Relaxed structures from a DFT study of the gas-phase reaction Ru(chd)(CO)2 + SiF(OH)(OSiH3)2 → RuH(OSiF(OSiH3)2)(chd)(CO)2; second reactant: a molecular model of a silanol beside a fluoride, surface modeled: silica, chd: 1,3-cyclohexadiene

They can include metastable forms and fragments. Learned potentials proposed many of the starting structures.

A free molecule (8 C, 1 F, 15 H, 5 O, 1 Ru and 3 Si atoms, singlet), relaxed in ωB97X-D3(BJ):
33
pbc="F F F"
Ru -1.322 1.142 -0.048
C -1.923 1.313 2.033
H -2.906 1.741 2.239
C -0.788 2.174 1.775
H -0.898 3.259 1.797
C 0.385 1.535 1.345
H 1.194 2.175 0.981
C 0.8 0.176 1.868
H 1.468 -0.297 1.136
H 1.39 0.339 2.786
C -0.408 -0.738 2.137
H -0.44 -1.055 3.194
H -0.333 -1.647 1.527
C -1.723 -0.057 1.827
H -2.612 -0.697 1.839
C -0.586 2.208 -1.474
O -0.168 2.913 -2.26
C -2.789 0.351 -1.04
O -3.668 -0.13 -1.571
H -2.322 2.377 -0.069
O -0.234 -0.602 -0.638
Si 0.29 -0.899 -2.097
F -0.84 -0.69 -3.214
O 1.503 0.089 -2.581
Si 2.868 0.555 -1.812
H 2.617 1.793 -1.025
H 3.34 -0.502 -0.878
H 3.921 0.837 -2.817
O 0.801 -2.447 -2.194
Si 0.831 -3.541 -0.968
H 1.422 -4.795 -1.499
H -0.537 -3.826 -0.461
H 1.667 -3.054 0.161
